Relaxed structures: amorphous Ge36Te50Se14

A learned potential made each cell by melting and quenching, and DFT then relaxed it at 0 K.

A cell of the glass, with its volume free (36 Ge, 14 Se and 50 Te atoms), relaxed in r2SCAN+rVV10:
100
Lattice="14.7583 0 0 0 14.7583 0 0 0 14.7583" pbc="T T T"
Te 5.443 8.771 0.308
Te 7.943 2.082 0.457
Te 9.687 9.4 0.704
Se 4.699 13.069 0.661
Te 11.757 0.818 0.812
Ge 2.627 4.533 0.762
Se 8.2 5.752 1.064
Te 3.269 1.935 1.3
Te 12.684 4.806 1.286
Ge 7.639 8.001 1.621
Ge 14.44 9.529 1.66
Ge 5.522 11.049 1.693
Te 13.816 2.34 1.874
Te 1.328 7.405 2.244
Se 11.779 12.103 2.242
Ge 7.235 14.037 2.277
Se 7.582 11.536 2.699
Te 4.123 5.299 2.932
Ge 4.063 7.922 2.88
Ge 3.817 13.293 2.923
Te 1.405 14.241 3.165
Ge 8.53 4.919 3.316
Te 12.548 8.368 3.313
Ge 10.46 10.248 3.335
Se 10.359 3.402 3.446
Se 3.934 10.952 3.49
Te 6.538 3.32 3.935
Se 5.455 14.582 4.04
Te 6.883 8.204 4.091
Te 0.459 11.759 4.312
Te 9.227 14.372 4.277
Ge 12.652 12.605 4.366
Se 12.882 0.185 4.729
Ge 8.782 2.17 4.76
Te 14.435 3.972 4.797
Ge 1.129 7.843 4.938
Te 9.123 6.776 5.036
Te 13.691 9.352 5.749
Te 2.998 1.826 6.012
Te 3.538 8.281 6.026
Te 1.487 5.62 6.194
Te 11.486 11.382 6.286
Ge 7.338 14.079 6.303
Te 6.86 11.353 6.424
Ge 0.517 2.278 6.628
Te 11.958 5.93 6.612
Ge 14.14 0.044 6.748
Te 3.7 12.722 6.68
Ge 1.055 12.835 6.77
Te 9.185 2.44 7.366
Te 5.62 5.093 7.586
Ge 11.902 3.436 7.739
Ge 3.311 10.346 7.738
Ge 4.147 2.892 8.119
Se 9.186 13.714 8.108
Te 10.552 7.629 8.32
Te 0.686 10.66 8.255
Ge 8.247 4.751 8.528
Te 5.728 0.884 8.666
Te 12.488 0.075 8.765
Te 0.152 3.633 8.842
Ge 7.842 11.886 8.757
Se 6.448 8.449 9.286
Te 1.824 14.679 9.646
Te 2.745 7.302 9.827
Ge 14.406 1.337 9.994
Ge 4.346 9.607 9.968
Se 11.214 4.049 10.072
Ge 5.269 6.048 10.166
Te 9.581 10.543 10.286
Ge 11.461 6.41 10.439
Te 13.911 7.27 10.443
Se 6.182 12.043 10.441
Te 8.905 0.366 10.722
Te 3.472 3.601 10.69
Ge 5.722 2.24 10.845
Te 13.568 11.673 11.003
Te 7.811 3.721 11.1
Ge 7.087 9.805 11.376
Ge 0.935 13.197 11.581
Ge 9.694 12.793 11.815
Te 2.906 11.612 12.242
Te 9.796 7.152 12.307
Ge 14.098 1.588 12.421
Ge 0.701 9.762 12.415
Te 2.491 7.386 12.664
Te 5.287 0.447 12.756
Ge 14.562 6.591 12.93
Te 11.982 12.616 13.044
Te 11.569 2.018 13.102
Se 0.359 3.603 13.072
Ge 7.946 0.348 13.222
Ge 12.904 4.646 13.392
Te 4.647 4.671 13.582
Te 0.485 14.49 13.775
Se 8.459 12.86 13.9
Te 13.212 8.758 14.104
Ge 5.353 2.375 14.631
Ge 11.034 7.104 14.719
Te 1.532 11.068 14.685

A cell of the glass, with its volume free (36 Ge, 14 Se and 50 Te atoms), relaxed in r2SCAN+rVV10:
100
Lattice="14.8139 0 0 0 14.8139 0 0 0 14.8139" pbc="T T T"
Te 5.265 5.403 0.174
Te 8.612 7.571 0.331
Ge 1.056 13.737 0.534
Ge 0.828 4.874 0.576
Te 9.045 14.241 0.572
Te 1.904 7.25 0.785
Te 2.426 2.885 1.032
Ge 7.825 4.942 1.104
Te 4.663 9.435 1.05
Ge 12.087 14.606 1.195
Te 4.648 13.914 1.514
Ge 12.42 6.358 1.771
Te 13.469 8.84 1.772
Ge 7.051 8.778 2.053
Se 14.049 4.704 2.333
Te 8.093 11.179 2.303
Ge 5.472 11.596 2.324
Ge 11.059 10.086 2.422
Te 1.127 11.559 2.384
Te 10.059 3.304 2.515
Te 14.663 0.497 2.551
Te 5.95 2.666 2.652
Se 11.759 12.435 3.16
Ge 3.555 3.631 3.286
Te 10.466 5.914 3.44
Ge 14.052 12.955 3.536
Te 3.705 6.11 4.045
Se 8.605 14.716 4.172
Te 11.961 2.242 4.313
Te 6.991 7.59 4.401
Se 11.314 8.737 4.537
Ge 6.682 1.219 4.711
Te 4.747 10.806 4.727
Te 2.386 2.236 5.161
Te 2.343 12.388 5.239
Ge 9.081 8.821 5.448
Se 4.927 14.606 5.356
Ge 9.971 1.229 5.611
Te 14.738 8.957 5.725
Ge 6.402 12.637 5.977
Te 7.913 3.045 6.23
Te 14.433 13.198 6.15
Te 14.782 4.39 6.264
Te 8.976 11.22 6.478
Ge 3.044 5.656 6.718
Te 4.219 3.144 6.993
Te 12.402 5.765 6.97
Te 2.447 8.701 6.999
Te 13.226 1.485 7.135
Te 8.908 7.034 7.341
Ge 14.018 10.813 7.52
Te 10.992 14.712 7.617
Ge 3.064 12.564 7.872
Se 7.794 14.404 7.979
Te 5.136 6.955 8.063
Te 11.175 10.487 8.13
Ge 12.066 3.494 8.439
Te 5.432 11.538 8.362
Ge 7.975 1.848 8.599
Ge 13.273 7.718 8.723
Ge 0.809 3.76 8.848
Te 1.521 10.712 9.067
Ge 9.812 8.539 9.272
Te 2.993 14.799 9.415
Te 0.824 6.455 9.485
Te 9.793 3.301 9.777
Se 6.121 2.368 10.001
Ge 7.17 13.033 10.095
Se 14.59 12.695 10.236
Se 13.528 3.488 10.258
Ge 4.642 6.393 10.516
Ge 5.48 0.099 10.624
Te 11.371 6.865 10.576
Se 8.247 9.51 10.767
Te 3.4 4.21 11.316
Ge 1.497 13.746 11.406
Te 7.07 5.983 11.467
Te 9.464 14.643 11.498
Te 3.821 8.623 11.732
Ge 1.304 5.616 11.925
Ge 13.082 0.126 12.355
Te 14.685 9.356 12.383
Ge 9.716 8.359 12.488
Te 0.859 1.101 12.612
Se 4.956 0.651 12.905
Ge 6.191 3.795 12.876
Te 6.606 11.65 12.898
Te 2.626 11.951 12.975
Ge 1.762 7.721 13.052
Se 14.665 4.315 13.264
Ge 9.168 12.568 13.271
Se 11.061 10.265 13.374
Te 8.91 3.757 13.558
Ge 6.178 7.639 13.621
Ge 9.817 1.24 13.672
Ge 4.783 13.253 13.787
Ge 12.737 8.66 13.985
Se 12.138 1.802 14.067
Te 11.781 6.189 14.07
Te 13.404 12.905 14.29

A cell of the glass, with its volume free (36 Ge, 14 Se and 50 Te atoms), relaxed in r2SCAN+rVV10:
100
Lattice="14.746 0 0 0 14.746 0 0 0 14.746" pbc="T T T"
Ge 14.68 14.633 0.042
Te 6.19 0.83 0.123
Ge 8.41 5.716 0.371
Te 14.122 2.333 0.761
Se 10.078 13.628 0.764
Ge 8.528 1.923 1.218
Te 6.523 7.889 1.333
Se 4.365 11.312 1.503
Te 10.741 6.132 1.736
Te 13.94 12.887 1.788
Te 3.226 7.093 1.946
Ge 4.197 0.096 2.016
Ge 0.669 6.556 2.235
Te 3.592 2.815 2.404
Se 10.855 10.195 2.486
Te 7.41 4.016 2.562
Ge 2.697 9.832 2.677
Ge 0.985 2.595 2.81
Ge 10.021 12.385 2.833
Te 14.213 8.744 2.947
Te 11.069 2.137 3.251
Ge 6.932 9.638 3.344
Te 7.469 12.23 3.389
Ge 9.85 4.444 3.505
Te 14.637 4.712 3.914
Te 8.679 0.802 4.142
Te 2.222 13.613 4.063
Se 4.731 9.821 4.527
Te 11.454 13.688 4.652
Te 0.559 0.914 4.795
Te 12.482 7.555 4.829
Ge 11.448 9.959 4.796
Te 4.909 14.333 4.838
Te 8.287 8.049 4.917
Se 5.451 5.761 4.961
Te 13.299 11.692 5.387
Ge 3.28 4.641 5.658
Ge 4.516 7.75 5.773
Se 2.208 7.167 5.89
Ge 4.518 2.016 6.071
Te 9.809 5.124 6.078
Te 9.405 10.082 6.381
Ge 7.682 14.389 6.378
Te 12.501 1.857 6.456
Ge 9.902 2.518 7.289
Te 2.239 10.773 7.507
Te 6.07 12.08 7.555
Ge 12.295 4.724 7.651
Se 2.975 1.098 7.832
Te 6.67 1.72 7.809
Te 13.269 9.079 7.756
Te 9.753 13.561 7.834
Ge 0.865 14.184 7.806
Se 4.009 4.674 8.137
Te 0.322 4.817 8.121
Te 5.39 8.031 8.23
Ge 2.526 6.762 8.438
Te 13.644 0.935 8.845
Ge 12.09 6.985 8.838
Ge 4.472 10.41 8.807
Se 9.704 7.228 8.912
Ge 4.946 0.081 9.254
Ge 7.985 12.347 9.315
Ge 2.461 3.234 9.573
Te 11.029 3.456 9.647
Te 13.237 10.956 9.81
Ge 1.049 11.238 9.81
Te 6.915 5.281 9.932
Te 8.912 10.116 10.382
Te 1.628 13.721 10.38
Ge 0.043 5.141 10.728
Ge 9.425 5.631 10.745
Se 1.801 9.431 11.205
Te 7.139 13.936 11.208
Te 4.422 1.977 11.258
Te 12.867 6.818 11.342
Ge 4.09 10.077 11.284
Te 2.518 5.604 11.498
Ge 6.306 3.712 11.851
Te 9.894 13.913 11.863
Se 14.483 3.122 11.96
Te 8.461 2.241 12.11
Se 5.285 8.243 12.224
Se 4.264 12.097 12.47
Ge 9.518 11.41 12.56
Te 13.153 14.076 12.747
Te 9.2 7.578 12.962
Ge 1.408 3.982 13.576
Te 11.608 10.291 13.628
Ge 7.09 8.978 13.718
Se 5.497 4.721 13.842
Te 9.899 3.617 14.037
Ge 2.331 7.736 14.043
Ge 4.111 2.63 14.279
Te 7.597 11.417 14.321
Te 2.465 14.451 14.261
Ge 2.912 11.796 14.437
Te 14.691 6.282 14.478
Te 0.954 10.083 14.739
Ge 12.107 12.624 14.671

A cell of the glass, with its volume free (36 Ge, 14 Se and 50 Te atoms), relaxed in r2SCAN+rVV10:
100
Lattice="14.8776 0 0 0 14.8776 0 0 0 14.8776" pbc="T T T"
Se 12.694 1.374 0.016
Te 8.932 2.392 0.125
Te 2.143 14.54 0.293
Ge 5.711 4.622 0.845
Ge 14.013 12.491 0.924
Se 8.425 8.698 1.141
Ge 1.564 12.143 1.222
Ge 12.24 4.403 1.686
Se 0.972 7.961 1.692
Te 5.963 11.459 1.666
Ge 13.5 14.761 1.695
Ge 8.145 12.946 1.936
Se 12.631 10.909 2.012
Te 3.412 4.278 2.072
Te 11.866 7.141 2.398
Te 7.706 4.968 2.456
Ge 4.751 0.508 2.583
Te 0.942 0.708 2.584
Ge 7.245 7.495 2.881
Te 7.453 0.463 3.048
Te 11.439 14.774 3.229
Ge 14.415 6.915 3.266
Ge 4.598 12.943 3.301
Te 14.571 4.233 3.369
Te 4.706 8.253 3.479
Te 10.646 3.414 3.644
Te 2.307 11.683 3.655
Te 9.165 11.419 3.835
Ge 11.643 12.244 3.755
Te 4.146 5.694 4.325
Te 8.9 8.052 4.839
Te 3.951 1.425 4.989
Ge 12.686 3.617 5.193
Te 0.178 7.894 5.532
Te 5.7 12.421 5.662
Ge 7.351 0.22 5.798
Te 13.234 11.814 5.76
Te 6.672 3.051 5.868
Te 13.595 1.317 5.993
Se 9.736 14.505 6.043
Ge 5.788 9.253 6.241
Ge 0.44 5.383 6.628
Ge 4.318 14.35 6.729
Ge 8.379 6.419 6.817
Ge 11.682 7.71 6.765
Te 9.073 3.918 7.006
Te 3.17 9.577 7.126
Te 12.623 5.101 7.387
Te 5.843 6.691 7.378
Ge 11.341 0.693 7.523
Te 1.926 13.695 7.473
Ge 12.122 13.164 7.732
Se 3.132 3.012 8.119
Ge 5.489 2.503 8.235
Se 10.24 11.72 8.318
Se 9.729 7.515 8.417
Se 5.616 0.171 8.679
Se 6.733 10.156 8.659
Te 13.256 8.624 8.8
Ge 1.929 1.001 8.887
Te 1.438 6.579 8.936
Te 14.379 1.958 9.207
Ge 4.431 9.965 9.353
Ge 11.823 10.635 9.688
Te 13.758 12.396 9.681
Ge 6.956 7.876 9.777
Ge 11.254 2.337 9.867
Ge 3.755 5.292 9.871
Te 6.536 4.009 10.091
Te 12.364 6.317 10.688
Te 8.573 2.089 10.883
Te 4.377 7.868 10.987
Ge 0.038 6.006 11.079
Te 4.602 11.94 11.057
Te 8.217 12.878 11.05
Te 2.517 0.418 11.339
Te 11.176 0.098 11.382
Se 10.807 9.456 11.462
Ge 0.272 1.683 11.714
Se 3.237 4.314 12.08
Ge 0.912 4.029 12.287
Te 2.158 11.983 12.326
Te 12.113 3.831 12.358
Te 8.783 6.193 12.37
Ge 9.116 10.845 12.415
Te 0.888 8.073 12.488
Se 7.101 9.504 12.531
Ge 9.553 3.727 12.82
Ge 13.352 0.312 12.865
Te 13.654 12.585 13.242
Te 6.974 13.724 13.356
Ge 7.432 7.701 14.088
Te 6.32 2.519 14.219
Te 5.042 6.834 14.525
Te 2.611 10.343 14.536
Se 9.999 11.328 14.507
Ge 14.791 7.047 14.629
Te 12.314 7.856 14.641
Ge 9.37 13.748 14.702
Te 0.23 4.468 14.753

A cell of the glass, with its volume free (36 Ge, 14 Se and 50 Te atoms), relaxed in r2SCAN+rVV10:
100
Lattice="14.7366 0 0 0 14.7366 0 0 0 14.7366" pbc="T T T"
Te 9.026 12.226 0.307
Ge 2.829 2.089 0.371
Te 12.415 11.057 0.514
Ge 0.398 9.519 0.692
Ge 8.937 3.471 0.764
Te 2.852 7.781 0.871
Te 13.695 6.721 1.115
Te 6.256 8.923 1.174
Ge 10.854 6.881 1.274
Te 4.986 1.338 1.634
Te 8.083 5.657 1.939
Ge 12.354 0.533 2.018
Te 1.173 3.318 1.972
Ge 8.331 10.406 2.112
Te 0.009 14.143 2.133
Te 2.861 11.951 2.469
Te 8.63 1.551 2.563
Te 12.288 3.008 2.833
Ge 13.15 12.12 2.767
Te 10.218 8.942 3.012
Ge 4.954 10.44 2.979
Te 4.564 4.974 3.21
Ge 2.883 7.1 3.367
Te 11.131 13.528 3.624
Te 7.001 11.751 3.945
Te 3.712 0.72 3.983
Ge 2.736 3.154 4.09
Se 11.568 6.102 4.227
Te 14.246 10.249 4.22
Ge 9.319 5.45 4.287
Te 0.642 6.438 4.614
Ge 8.871 3.002 4.75
Te 4.242 8.788 4.856
Ge 12.811 2.524 5.318
Te 0.014 0.773 5.484
Te 7.687 7.085 5.525
Ge 5.828 5.264 5.575
Se 10.3 10.7 5.823
Te 10.494 1.27 6.026
Ge 1.933 4.628 6.014
Te 6.65 2.831 6.143
Ge 12.939 4.896 6.233
Ge 12.653 10.318 6.279
Te 6.874 14.28 6.517
Se 3.061 12.855 6.751
Te 3.9 5.927 7.205
Te 13.032 7.957 7.364
Se 1.903 9.418 7.53
Te 3.535 1.989 7.759
Se 13.5 11.959 7.755
Ge 4.576 14.331 7.807
Ge 0.993 1.403 7.869
Te 10.932 4.958 8.013
Ge 9.641 11.316 8.011
Te 0.349 4.008 8.075
Te 6.988 11.423 8.165
Se 10.503 13.539 8.261
Ge 10.557 2.442 8.423
Ge 3.582 11.06 8.404
Ge 0.301 10.468 8.858
Ge 7.691 4.389 9.027
Ge 7.595 14.032 9.329
Te 6.089 7.464 9.421
Se 8.568 2.075 9.607
Se 13.617 8.72 9.748
Te 10.144 9.459 9.828
Te 0.177 14.418 9.797
Ge 7.499 9.571 10.035
Te 12.422 1.508 10.105
Te 1.824 12.003 10.392
Te 5.028 14.009 10.352
Se 5.681 3.762 10.462
Ge 11.109 13.929 10.565
Se 8.989 5.504 11.204
Te 2.414 6.062 11.177
Te 12.773 12.225 11.52
Ge 2.575 3.141 11.574
Te 12.953 5.357 11.617
Ge 4.695 7.251 11.643
Te 8.904 13.713 11.905
Ge 10.706 3.73 12.134
Ge 7.018 4.607 12.185
Se 7.734 9.686 12.457
Ge 10.088 11.119 12.479
Te 3.705 9.513 12.584
Te 0.021 3.043 12.72
Te 0.022 9.063 12.784
Te 1.644 0.661 13.297
Se 6.018 6.375 13.43
Ge 12.978 7.272 13.432
Te 10.521 8.072 13.535
Te 7.391 2.504 13.666
Ge 5.845 10.436 13.704
Se 3.692 3.909 13.772
Ge 1.643 5.426 13.87
Ge 13.67 13.238 14.056
Te 11.686 0.378 14.281
Se 11.028 4.146 14.609
Te 2.069 11.788 14.58
Te 6.278 12.825 14.568

A cell of the glass, with its volume free (36 Ge, 14 Se and 50 Te atoms), relaxed in r2SCAN+rVV10:
100
Lattice="14.8693 0 0 0 14.8693 0 0 0 14.8693" pbc="T T T"
Te 13.635 12.074 0.203
Te 10.179 0.028 0.359
Te 5.314 7.216 0.758
Te 12.426 4.821 1.029
Te 8.809 6.563 0.952
Te 14.397 1.053 1.167
Ge 11.027 7.911 1.443
Ge 4.348 4.703 1.484
Te 0.303 7.561 1.626
Te 9.992 10.362 1.669
Te 1.892 11.798 1.748
Te 6.739 14.215 1.709
Te 6.922 3.7 1.896
Te 3.13 1.57 2.065
Ge 12.171 11.599 2.364
Ge 5.687 1.509 2.683
Ge 0.815 9.752 3.021
Ge 10.338 14.846 2.966
Te 6.171 10.565 3.194
Ge 5.276 7.947 3.451
Te 10.561 2.493 3.597
Ge 13.777 6.496 3.615
Se 11.447 7.048 3.701
Ge 3.658 11.424 3.652
Te 7.804 7.07 3.769
Se 12.159 13.558 3.754
Te 8.182 13.752 3.976
Te 14.303 4.035 4.165
Te 3.865 5.224 4.235
Te 13.484 10.372 4.229
Ge 1.375 14.209 4.381
Ge 3.424 2.581 4.459
Ge 6.699 4.58 4.563
Se 3.869 13.491 4.866
Se 5.564 1.677 5.086
Te 2.443 9.612 5.09
Se 14.843 7.445 5.628
Ge 6.934 10.322 5.8
Te 9.505 9.741 5.883
Te 1.481 1.698 5.972
Ge 10.475 2.519 6.193
Se 0.305 12.902 6.153
Ge 0.59 5.043 6.407
Te 10.053 5.074 6.739
Te 5.405 8.396 6.675
Ge 3.982 11.906 6.892
Se 6.46 12.315 6.941
Se 8.368 1.749 7.03
Ge 12.711 7.763 7.09
Se 9.387 13.726 7.238
Te 12.548 1.456 7.523
Ge 10.054 11.484 7.727
Ge 0.733 14.538 7.829
Se 12.358 11.999 8.103
Ge 8.382 3.786 8.269
Te 13.371 5.356 8.314
Te 6.029 4.896 8.352
Te 2.818 6.585 8.526
Ge 11.383 14.188 8.476
Te 7.273 7.383 8.576
Te 3.278 13.785 8.773
Te 14.237 9.184 8.942
Te 1.563 2.966 9.274
Ge 0.424 6.841 9.41
Se 10.573 7.827 9.574
Se 8.749 11.314 9.72
Te 5.332 1.979 9.809
Te 6.964 14.627 9.889
Se 5.559 11.159 10.301
Te 9.318 3.314 10.651
Ge 2.905 4.904 10.731
Ge 9.842 9.615 10.941
Ge 3.492 12.119 10.898
Ge 12.657 7.968 11.002
Te 10.75 14.251 11.087
Ge 8.347 6.362 11.347
Te 0.243 14.223 11.345
Ge 0.956 1.888 11.49
Ge 6.884 3.044 11.656
Te 1.822 10.293 11.705
Te 0.599 6.101 11.877
Ge 3.392 8.023 11.923
Ge 5.451 9.563 12.103
Te 13.412 2.885 12.186
Ge 12.853 0.224 12.304
Te 11.87 10.184 12.381
Ge 6.305 14.328 12.387
Te 7.971 8.779 12.624
Te 6.208 5.284 12.705
Te 3.713 14.028 12.753
Te 2.798 2.357 13.324
Te 10.246 5.73 13.266
Se 6.863 1.515 13.502
Te 7.627 12.435 13.586
Ge 12.489 7.092 14.294
Te 5.358 10.96 14.353
Te 3.096 8.593 14.604
Te 1.564 4.473 14.723
Ge 12.691 14.499 14.72
Ge 14.115 3.294 14.774
